Relaxed structures from a DFT study of the aqueous cleavage of the Si-O bond of Si(OH)2-O in the ring Si(OH)2O(SiH2O) (a cluster model of strained SiO2) by water; 3 further explicit waters

They can include metastable forms and fragments. Learned potentials proposed many of the starting structures.

The reactants' complex (12 H, 8 O and 2 Si atoms, singlet), relaxed in B3LYP-D4 in a continuum of water:
22
pbc="F F F"
O -0.644 -0.494 -1.835
Si -0.256 0.991 -1.362
O -1.267 1.681 -0.323
O 1.374 1.145 -0.903
Si 1.696 2.15 -2.218
O 0.078 1.991 -2.665
O -1.398 -2.374 -0.167
O 2.145 -0.158 1.4
O -0.212 -1.339 2.062
O -2.306 0.385 1.701
H -0.961 -1.212 -1.205
H -1.711 1.169 0.423
H 2.061 3.522 -1.828
H 2.63 1.558 -3.19
H -1.018 -3.227 -0.425
H -0.092 -1.826 2.891
H 2.821 -0.818 1.182
H 1.983 0.328 0.56
H -0.942 -2.125 0.675
H 0.669 -0.928 1.851
H -3.066 -0.164 1.454
H -1.585 -0.255 1.923

The products' complex (12 H, 8 O and 2 Si atoms, singlet), relaxed in B3LYP-D4 in a continuum of water:
22
pbc="F F F"
O -0.264 -1.96 1.332
Si -1.489 -0.893 1.145
O -1.208 0.52 1.906
O -1.768 -0.649 -0.448
Si -1.15 -0.614 -1.967
O 0.372 0.016 -1.975
O 1.954 -0.903 0.115
O 1.29 1.459 1.355
O -2.835 -1.48 1.859
O 0.576 2.509 -1.084
H 0.607 -1.712 0.937
H -0.313 0.926 1.784
H -1.025 -1.99 -2.488
H -2.068 0.209 -2.783
H 1.571 -0.662 -0.76
H 2.794 -1.353 -0.064
H 1.864 1.837 2.039
H 0.472 0.981 -1.723
H 1.742 0.646 1.028
H -3.291 -2.231 1.451
H 0.897 2.293 -0.176
H 1.272 3.053 -1.482

An intermediate (12 H, 8 O and 2 Si atoms, singlet), relaxed in B3LYP-D4 in a continuum of water:
22
pbc="F F F"
O 0.968 0.277 -2.373
Si 1.149 0.092 -0.732
O 2.16 1.094 0.12
O 2.317 -1.292 -0.844
Si 1.311 -2.316 -0.045
O 0.189 -1.075 0.101
O -2.482 0.768 -1.588
O -0.756 2.065 1.897
O -1.276 -0.554 2.348
O -0.158 1.36 -0.524
H 1.49 -0.354 -2.889
H 3.024 0.699 0.309
H 1.803 -2.788 1.268
H 0.803 -3.449 -0.846
H -2.66 -0.18 -1.48
H -2.502 0.915 -2.547
H -0.981 1.153 2.218
H 0.007 2.347 2.424
H -0.809 -0.802 1.513
H -2.206 -0.781 2.199
H -0.348 1.681 0.422
H -1.045 1.14 -0.95

An intermediate (12 H, 8 O and 2 Si atoms, singlet), relaxed in B3LYP-D4 in a continuum of water:
22
pbc="F F F"
O -1.334 -0.614 1.089
Si -0.858 -1.005 -0.479
O -1.997 -1.701 -1.484
O 0.807 -0.8 -0.901
Si 1.309 -2.315 -0.387
O -0.22 -2.672 0.063
O 0.006 2.539 -0.124
O -1.22 0.594 -1.091
O -0.461 1.694 2.272
O 2.246 1.497 -0.849
H -1.222 -1.353 1.706
H -2.029 -2.665 -1.404
H 2.297 -2.23 0.713
H 1.856 -3.132 -1.494
H -0.128 2.355 0.87
H 0.966 2.271 -0.346
H -0.558 1.761 -0.575
H -2.165 0.778 -1.188
H -1.187 2.135 2.739
H -0.839 0.843 1.931
H 2.926 1.414 -0.163
H 1.804 0.609 -0.896

A reactant or product on its own (6 H, 5 O and 2 Si atoms, singlet), relaxed in B3LYP-D4 in a continuum of water:
13
pbc="F F F"
O 1.733 0.049 -1.998
Si 1.093 -1.185 -1.113
O -0.209 -0.69 -0.244
Si -0.832 0.378 0.807
O -1.795 1.472 0.071
O 0.467 1.055 1.54
O -1.864 -0.34 1.846
H 1.234 0.401 -2.752
H 0.621 -2.278 -1.988
H 2.175 -1.604 -0.204
H -1.414 2.05 -0.607
H 0.324 1.734 2.215
H -1.533 -1.042 2.426
